Relaxed point defects in La3Rh4Ge4 (Immm)

Each is one defect in a periodic cell, named by the atoms that it adds and removes. Nearby atoms may have rearranged, and its site needn't be the most stable one. Unless it was free, the lattice is the bulk crystal's, which may come from another functional.

One La vacancy (Ge20La14Rh20), relaxed in r2SCAN:
54
Lattice="4.246 8.378 0 -8.492 4.189 0 2.123 2.0945 12.6794" pbc="T T T"
La -4.245 4.191 0.045
La 0.007 4.201 0.033
La -4.245 8.379 0.015
La -0.004 8.371 0.029
La -4.24 12.567 0.034
Ge -2.117 2.102 1.298
Ge 2.158 6.241 1.294
Ge -6.373 6.286 1.262
Ge -2.152 6.331 1.293
Ge -2.115 10.483 1.27
Rh 0.018 1.998 2.542
Rh -0.005 10.555 2.545
Rh -4.281 6.162 2.551
Rh 0.004 6.286 2.56
Rh -4.208 10.597 2.556
La 2.135 4.176 3.649
La -2.14 8.394 3.647
La -2.123 4.195 3.669
La 2.119 8.377 3.666
Ge 0.01 2.059 5.037
Ge -4.261 6.252 5.042
Ge -4.236 10.502 5.044
Ge -0.011 10.506 5.041
Ge 0.001 6.282 5.051
Rh -4.247 4.191 6.344
Rh -0.005 4.176 6.317
Rh -6.372 6.271 6.315
Rh -2.126 6.289 6.333
Rh 2.124 6.276 6.34
Rh -4.25 8.377 6.306
Rh 0.002 8.389 6.318
Rh 4.244 8.376 6.343
Rh -2.122 10.487 6.316
Rh 2.123 10.472 6.34
Ge -2.128 4.19 7.625
Ge 2.123 4.166 7.612
Ge -2.128 8.4 7.604
Ge 2.127 8.378 7.627
Ge -2.125 12.567 7.629
La -4.243 6.281 9.027
La 0.007 6.287 9.025
La -4.243 10.473 9.034
La -0.003 10.475 9.036
La 4.244 10.464 9.035
Rh -2.113 4.216 10.127
Rh 2.117 4.167 10.113
Rh -2.123 8.348 10.096
Rh 2.118 8.373 10.125
Rh -2.118 12.6 10.121
Ge 0.006 4.19 11.446
Ge -4.243 8.382 11.438
Ge -0.014 8.37 11.442
Ge 4.254 8.384 11.441
Ge 0.004 12.559 11.445
